Relaxed structures: In0.9375Ga0.0625As/In0.75Al0.25P on In0.625Al0.375As(001)

Each layer is strained to the substrate's lattice, and an alloy is one quasirandom cell.

Bulk In0.75Al0.25P, strained in its (001) plane (4 Al, 12 In and 16 P atoms), relaxed in r2SCAN+rVV10:
32
Lattice="8.3835 0 0 0 8.3835 0 0 0 11.2006" pbc="T T T"
In 4.209 0.02 0.673
In 8.366 0.021 0.661
Al 4.21 4.175 0.681
In 8.367 4.173 0.665
P 2.208 4.179 2.008
P 6.176 4.192 2.038
P 2.104 0.007 2.095
P 6.28 8.382 2.126
In 2.155 2.114 3.522
In 6.229 2.115 3.529
In 2.158 6.266 3.529
In 6.233 6.267 3.536
P 0.001 2.105 4.874
P 8.378 6.279 4.906
P 4.191 2.095 5.081
P 4.207 6.287 5.11
Al 4.206 0.018 6.342
In 8.362 0.018 6.331
Al 4.207 4.173 6.332
In 8.362 4.175 6.326
P 2.206 0.001 7.64
P 2.197 4.19 7.607
P 6.17 0.103 7.727
P 6.181 4.089 7.696
In 2.148 2.114 9.075
Al 6.233 2.116 9.073
In 2.153 6.269 9.072
In 6.233 6.27 9.069
P 8.28 2.099 10.352
P 0.001 6.288 10.439
P 4.296 2.201 10.501
P 4.194 6.184 10.591

A superlattice of the two layers (5 Al, 24 As, 1 Ga, 42 In and 24 P atoms), relaxed in r2SCAN:
96
Lattice="8.3835 0 0 0 8.3835 0 0 0 35.4166" pbc="T T T"
In 0.008 4.193 0.821
In 4.184 4.192 0.833
In 0.008 8.381 0.782
In 4.184 8.382 0.822
As 6.299 0.002 2.349
As 2.085 0.011 2.374
As 2.093 4.18 2.393
As 6.291 4.189 2.367
In 6.293 2.091 3.918
In 2.092 6.292 3.917
In 6.292 6.291 3.904
In 2.092 2.091 3.961
As 4.215 2.094 5.5
As 8.361 2.095 5.509
As 4.197 6.29 5.457
As 8.379 6.288 5.465
In 4.219 4.213 7.036
In 8.357 4.213 7.042
In 4.219 8.362 7.037
In 8.357 8.362 7.042
As 2.098 0 8.548
As 2.097 4.192 8.552
As 6.287 8.284 8.647
As 6.288 4.291 8.65
In 2.095 2.093 10.096
In 6.289 2.093 10.096
In 2.095 6.29 10.096
Ga 6.289 6.291 10.098
As 4.291 6.292 11.543
As 0 2.086 11.647
As 4.192 2.092 11.639
As 8.285 6.298 11.551
In 4.214 4.218 13.14
In 8.363 4.217 13.141
In 4.213 8.358 13.157
In 8.362 8.358 13.181
As 2.096 4.215 14.669
As 6.289 4.196 14.716
As 2.11 8.362 14.711
As 6.272 8.379 14.758
In 2.117 2.116 16.235
In 6.266 2.115 16.284
In 2.118 6.269 16.274
In 6.266 6.269 16.293
As 0.015 2.095 17.79
As 0.007 6.289 17.801
As 4.176 2.207 17.859
As 4.185 6.178 17.871
In 0.008 0 19.347
In 4.185 0.001 19.289
In 0.006 4.191 19.343
Al 4.185 4.192 19.32
P 2.22 4.202 20.688
P 6.164 4.193 20.663
P 6.261 8.381 20.749
P 2.123 8.372 20.773
In 2.164 2.113 22.168
In 6.22 2.113 22.158
In 2.167 6.269 22.212
In 6.224 6.269 22.17
P 8.38 2.106 23.5
P 8.366 6.279 23.547
P 4.196 2.096 23.723
P 4.22 6.287 23.767
Al 4.21 0.02 24.979
In 8.357 0.021 24.961
Al 4.211 4.171 24.97
In 8.357 4.172 24.958
P 2.197 4.19 26.232
P 2.206 0.001 26.263
P 6.18 4.087 26.328
P 6.168 0.104 26.358
In 2.154 2.113 27.694
Al 6.229 2.114 27.693
In 2.158 6.27 27.692
In 6.228 6.271 27.69
P 8.279 2.097 28.948
P 0 6.289 29.042
P 4.299 2.199 29.124
P 4.195 6.187 29.22
In 8.363 4.169 30.448
In 4.213 0.024 30.503
In 8.361 0.025 30.45
Al 4.213 4.172 30.5
P 2.189 4.167 31.793
P 6.194 4.187 31.842
P 2.082 0.019 31.89
P 6.301 0.002 31.941
In 2.11 2.12 33.323
In 6.275 2.121 33.343
In 2.111 6.261 33.282
In 6.276 6.26 33.334
P 0.007 2.117 34.765
P 4.185 2.099 34.798
P 0.017 6.265 34.752
P 4.177 6.282 34.785
